Relaxed structures: Fm-3m Pt(111) on Pm-3n Nb3Ge(110)

11 cells of Pt(111) on 2 of Nb3Ge(110), with [2-31] along [1-10]; the film is strained by +3.8% and −2.7% in the plane and −0.6% along its normal. The learned potential PET-MAD placed the film on the substrate, for up to three pairs of terminations. DFT then relaxed up to 6 Å on each side of the interface, with the rest of the substrate held and the rest of the film rigid, and the same atoms of each slab alone.

The interface (Ge16Nb48Pt66), relaxed in r2SCAN+rVV10:
130
Lattice="0 7.26 0 -10.2672 0 0 0 0 40.32" pbc="T T F"
Ge -7.698 3.7 6.905
Ge -2.564 3.7 6.905
Ge -5.133 7.204 6.903
Ge 0.001 7.204 6.903
Nb -10.265 4.425 7.515
Nb -5.132 4.425 7.515
Nb -7.7 6.484 7.513
Nb -2.567 6.484 7.513
Nb -8.982 1.819 8.47
Nb -6.414 1.822 8.469
Nb -3.848 1.819 8.47
Nb -1.28 1.822 8.469
Nb -7.699 4.642 9.399
Nb -2.566 4.642 9.399
Nb -5.134 6.257 9.402
Nb -0.001 6.257 9.402
Ge -7.701 0.022 10.302
Ge -2.567 0.022 10.302
Ge -5.135 3.614 10.302
Ge -0.001 3.614 10.302
Nb -5.133 0.92 11.174
Nb 0.001 0.92 11.174
Nb -7.702 2.716 11.174
Nb -2.568 2.716 11.174
Nb -8.984 5.445 12.103
Nb -6.417 5.445 12.103
Nb -3.85 5.445 12.103
Nb -1.283 5.445 12.103
Nb -7.7 0.907 13.01
Nb -2.567 0.907 13.01
Nb -5.134 2.723 13.01
Nb 0 2.723 13.01
Ge -5.134 0 13.918
Ge 0 0 13.918
Ge -7.7 3.63 13.918
Ge -2.567 3.63 13.918
Nb -5.134 4.537 14.825
Nb 0 4.537 14.825
Nb -7.7 6.352 14.825
Nb -2.567 6.352 14.825
Nb -8.98 1.818 15.707
Nb -6.421 1.819 15.716
Nb -3.852 1.812 15.707
Nb -1.282 1.812 15.709
Nb -7.706 4.555 16.679
Nb -2.566 4.57 16.666
Nb -10.256 6.347 16.665
Nb -5.138 6.329 16.66
Ge -2.567 0.001 17.512
Ge -5.135 3.638 17.516
Ge -0.001 3.648 17.508
Ge -7.694 7.244 17.52
Nb -10.265 0.989 18.42
Nb -5.142 0.994 18.393
Nb -7.696 2.623 18.412
Nb -2.547 2.639 18.384
Nb -3.847 5.457 19.335
Nb -6.428 5.392 19.418
Nb -8.986 5.47 19.393
Nb -1.268 5.499 19.374
Nb -7.765 0.766 20.336
Nb -10.218 2.861 20.26
Nb -2.498 0.847 20.383
Nb -5.214 2.804 20.361
Pt -2.666 3.591 20.849
Pt -5.072 0.043 20.866
Pt -7.786 3.53 21.027
Pt -10.221 0.092 21.124
Pt -2.466 6.079 21.936
Pt -10.25 4.776 21.959
Pt -5.025 4.824 21.959
Pt -7.637 6.042 22.008
Pt -6.569 1.621 22.429
Pt -3.878 1.817 22.475
Pt -1.077 2.181 22.461
Pt -0.553 6.95 23.948
Pt -8.065 0.301 24.317
Pt -1.472 4.265 24.305
Pt -8.958 4.959 24.311
Pt -6.172 5.591 24.331
Pt -4.277 3.661 24.425
Pt -3.366 6.237 24.393
Pt -9.805 2.3 24.501
Pt -7.132 3.009 24.485
Pt -5.228 0.92 24.563
Pt -2.416 1.588 24.659
Pt -1.728 5.904 26.575
Pt -9.265 6.536 26.591
Pt -3.677 0.545 26.744
Pt -0.811 1.216 26.705
Pt -8.303 1.894 26.701
Pt -5.511 2.596 26.718
Pt -2.674 3.293 26.7
Pt -10.164 3.909 26.663
Pt -7.422 4.572 26.667
Pt -4.615 5.213 26.659
Pt -6.501 7.165 26.679
Pt -2.076 0.199 28.899
Pt -9.543 0.859 28.899
Pt -6.743 1.519 28.899
Pt -3.943 2.179 28.899
Pt -1.143 2.839 28.899
Pt -8.61 3.499 28.899
Pt -5.81 4.159 28.899
Pt -3.01 4.819 28.899
Pt -0.209 5.479 28.899
Pt -7.677 6.139 28.899
Pt -4.876 6.799 28.899
Pt -7.983 0.459 31.129
Pt -5.183 1.119 31.129
Pt -2.383 1.779 31.129
Pt -9.85 2.439 31.129
Pt -7.05 3.099 31.129
Pt -4.25 3.759 31.129
Pt -1.45 4.419 31.129
Pt -8.917 5.079 31.129
Pt -6.117 5.739 31.129
Pt -3.316 6.399 31.129
Pt -0.516 7.059 31.129
Pt -6.426 0.064 33.395
Pt -3.626 0.724 33.395
Pt -0.826 1.384 33.395
Pt -8.293 2.044 33.395
Pt -5.493 2.704 33.395
Pt -2.693 3.364 33.395
Pt -10.16 4.024 33.395
Pt -7.36 4.684 33.395
Pt -4.559 5.344 33.395
Pt -1.759 6.004 33.395
Pt -9.226 6.664 33.395

The strained slab of Fm-3m Pt(111) alone (Pt66), relaxed in r2SCAN+rVV10:
66
Lattice="0 7.26 0 -10.2672 0 0 0 0 25.6" pbc="T T F"
Pt -2.095 0.067 7.247
Pt -9.562 0.728 7.247
Pt -6.763 1.387 7.247
Pt -3.962 2.047 7.247
Pt -1.162 2.707 7.247
Pt -8.629 3.367 7.247
Pt -5.829 4.027 7.247
Pt -3.029 4.687 7.247
Pt -0.229 5.347 7.247
Pt -7.696 6.007 7.247
Pt -4.896 6.667 7.247
Pt -8.013 0.343 9.498
Pt -5.213 1.003 9.498
Pt -2.413 1.663 9.498
Pt -9.88 2.323 9.498
Pt -7.079 2.983 9.498
Pt -4.279 3.643 9.498
Pt -1.479 4.303 9.498
Pt -8.946 4.963 9.499
Pt -6.146 5.623 9.498
Pt -3.346 6.283 9.498
Pt -0.546 6.943 9.498
Pt -3.652 0.605 11.706
Pt -0.852 1.265 11.706
Pt -8.319 1.925 11.706
Pt -5.519 2.585 11.706
Pt -2.719 3.245 11.706
Pt -10.186 3.905 11.706
Pt -7.385 4.565 11.706
Pt -4.585 5.225 11.706
Pt -1.785 5.885 11.706
Pt -9.252 6.545 11.706
Pt -6.452 7.205 11.706
Pt -2.086 0.207 13.916
Pt -9.553 0.867 13.916
Pt -6.753 1.527 13.916
Pt -3.953 2.187 13.916
Pt -1.152 2.846 13.916
Pt -8.619 3.506 13.916
Pt -5.819 4.166 13.916
Pt -3.019 4.826 13.916
Pt -0.219 5.487 13.916
Pt -7.686 6.146 13.916
Pt -4.886 6.806 13.916
Pt -7.993 0.466 16.145
Pt -5.193 1.126 16.145
Pt -2.393 1.786 16.145
Pt -9.86 2.446 16.145
Pt -7.059 3.106 16.145
Pt -4.259 3.766 16.145
Pt -1.459 4.426 16.145
Pt -8.926 5.086 16.145
Pt -6.126 5.746 16.145
Pt -3.326 6.406 16.145
Pt -0.526 7.066 16.145
Pt -6.436 0.071 18.411
Pt -3.636 0.731 18.411
Pt -0.835 1.391 18.411
Pt -8.302 2.051 18.411
Pt -5.502 2.711 18.411
Pt -2.702 3.371 18.411
Pt -10.169 4.031 18.411
Pt -7.369 4.691 18.411
Pt -4.569 5.351 18.411
Pt -1.769 6.011 18.411
Pt -9.236 6.671 18.411

The interface (Ge16Nb48Pt66), relaxed in r2SCAN+rVV10:
130
Lattice="0 7.26 0 -10.2672 0 0 0 0 40.32" pbc="T T F"
Ge -5.133 7.198 6.763
Ge 0 7.198 6.763
Nb -7.701 6.614 7.424
Nb -2.567 6.614 7.424
Nb -5.134 4.489 7.509
Nb 0 4.489 7.509
Nb -8.993 1.796 8.377
Nb -6.405 1.802 8.373
Nb -3.86 1.796 8.377
Nb -1.271 1.802 8.373
Nb -7.698 4.619 9.081
Nb -2.564 4.619 9.081
Nb -5.134 6.266 9.266
Nb -0.001 6.266 9.266
Ge -5.133 3.626 10.184
Ge 0 3.626 10.184
Ge -7.702 7.256 10.18
Ge -2.568 7.256 10.18
Nb -5.134 0.935 11.007
Nb 0 0.935 11.007
Nb -7.7 2.751 10.983
Nb -2.566 2.751 10.983
Nb -8.982 5.442 11.953
Nb -6.417 5.444 11.952
Nb -3.848 5.442 11.953
Nb -1.284 5.444 11.952
Nb -7.7 0.907 12.839
Nb -2.567 0.907 12.839
Nb -5.134 2.723 12.839
Nb 0 2.723 12.839
Ge -5.134 0 13.747
Ge 0 0 13.747
Ge -7.7 3.63 13.747
Ge -2.567 3.63 13.747
Nb -5.134 4.537 14.654
Nb 0 4.537 14.654
Nb -7.7 6.352 14.654
Nb -2.567 6.352 14.654
Nb -8.985 1.816 15.547
Nb -6.411 1.802 15.54
Nb -1.278 1.831 15.544
Nb -3.858 1.812 15.552
Nb -7.684 4.566 16.468
Nb -2.582 4.57 16.466
Nb -10.265 6.364 16.501
Nb -5.122 6.365 16.532
Ge -7.693 0.002 17.346
Ge -2.559 0.029 17.347
Ge -10.263 3.642 17.332
Ge -5.133 3.661 17.359
Nb 0.001 1.024 18.229
Nb -5.126 1.015 18.251
Nb -7.703 2.646 18.269
Nb -2.562 2.705 18.302
Nb -8.99 5.418 19.125
Nb -1.293 5.428 19.116
Nb -6.397 5.464 19.177
Nb -3.84 5.485 19.304
Nb -5.109 2.824 20.1
Nb -0.005 2.858 20.141
Nb -7.644 0.781 20.249
Nb -2.559 0.871 20.17
Pt -10.235 0.005 20.644
Ge -7.681 3.612 20.7
Pt -5.166 0.088 20.845
Ge -2.578 3.595 20.903
Pt -0.77 4.936 21.85
Pt -7.27 5.777 21.855
Pt -4.75 4.685 21.99
Pt -2.827 6.561 22.204
Pt -1.133 1.548 22.412
Pt -3.786 1.977 22.404
Pt -6.482 2.288 22.4
Pt -8.696 0.601 22.634
Pt -9.197 3.293 22.586
Pt -5.957 5.545 24.336
Pt -3.206 4.914 24.444
Pt -4.1 0.232 24.491
Pt -0.481 4.318 24.51
Pt -8.728 6.051 24.526
Pt -1.291 6.895 24.493
Pt -6.865 0.815 24.621
Pt -5.006 2.916 24.626
Pt -9.774 1.707 24.745
Pt -2.29 2.316 24.682
Pt -7.658 3.491 24.7
Pt -2.524 0.627 26.841
Pt -5.297 1.277 26.821
Pt -9.064 4.574 26.808
Pt -1.619 5.281 26.787
Pt -4.415 5.932 26.762
Pt -7.169 6.523 26.812
Pt -9.99 7.21 26.796
Pt -8.106 1.919 26.888
Pt -0.699 2.663 26.886
Pt -3.475 3.326 26.859
Pt -6.224 3.94 26.875
Pt -8.431 0.373 29.058
Pt -0.964 1.033 29.058
Pt -3.764 1.693 29.058
Pt -6.564 2.353 29.058
Pt -9.364 3.013 29.058
Pt -1.897 3.673 29.058
Pt -4.697 4.333 29.058
Pt -7.497 4.993 29.058
Pt -0.03 5.653 29.058
Pt -2.831 6.313 29.058
Pt -5.631 6.973 29.058
Pt -4.071 0.113 31.287
Pt -6.871 0.773 31.287
Pt -9.671 1.433 31.287
Pt -2.204 2.093 31.287
Pt -5.004 2.753 31.287
Pt -7.804 3.413 31.287
Pt -0.337 4.073 31.287
Pt -3.137 4.733 31.287
Pt -5.937 5.393 31.287
Pt -8.738 6.053 31.287
Pt -1.27 6.713 31.287
Pt -2.514 0.509 33.553
Pt -5.314 1.169 33.553
Pt -8.114 1.829 33.553
Pt -0.647 2.489 33.553
Pt -3.447 3.149 33.553
Pt -6.247 3.809 33.553
Pt -9.047 4.469 33.553
Pt -1.58 5.129 33.553
Pt -4.38 5.789 33.553
Pt -7.181 6.449 33.553
Pt -9.981 7.109 33.553
